Relaxed surfaces of KNaLa2V2O8 (P4/nmm)

Miller indices refer to the conventional cell with roughly a = 3.8 Å, c = 25.6 Å. A slab's termination, or an adsorbate's site, needn't be the most stable one. Unless it was free, the lattice is the bulk crystal's, which may come from another functional.

A (001) slab (4 K, 8 La, 4 Na, 32 O and 8 V atoms), relaxed in r2SCAN:
56
Lattice="5.3918 0 0 0 5.3918 0 0 0 38.6415" pbc="T T F"
K 2.696 1.348 7.833
K 0 4.044 7.833
O 0 1.348 7.986
O 2.696 4.044 7.986
V 0 1.348 9.666
V 2.696 4.044 9.666
O 1.348 0 10.051
O 4.044 0 10.051
O 1.348 2.696 10.051
O 4.044 2.696 10.051
La 2.696 1.348 11.684
La 0 4.044 11.684
O 0 1.348 12.149
O 2.696 4.044 12.149
O 2.696 1.348 14.074
O 0 4.044 14.074
La 0 1.348 14.538
La 2.696 4.044 14.538
O 1.348 0 16.18
O 4.044 0 16.18
O 1.348 2.696 16.18
O 4.044 2.696 16.18
V 2.696 1.348 16.57
V 0 4.044 16.57
Na 0 1.348 18.106
Na 2.696 4.044 18.106
O 2.696 1.348 18.238
O 0 4.044 18.238
O 0 1.348 20.403
O 2.696 4.044 20.403
Na 2.696 1.348 20.535
Na 0 4.044 20.535
V 0 1.348 22.071
V 2.696 4.044 22.071
O 1.348 0 22.461
O 4.044 0 22.461
O 1.348 2.696 22.461
O 4.044 2.696 22.461
La 2.696 1.348 24.104
La 0 4.044 24.104
O 0 1.348 24.568
O 2.696 4.044 24.568
O 2.696 1.348 26.493
O 0 4.044 26.493
La 0 1.348 26.957
La 2.696 4.044 26.957
O 1.348 0 28.59
O 4.044 0 28.59
O 1.348 2.696 28.59
O 4.044 2.696 28.59
V 2.696 1.348 28.976
V 0 4.044 28.976
O 2.696 1.348 30.655
O 0 4.044 30.655
K 0 1.348 30.809
K 2.696 4.044 30.809
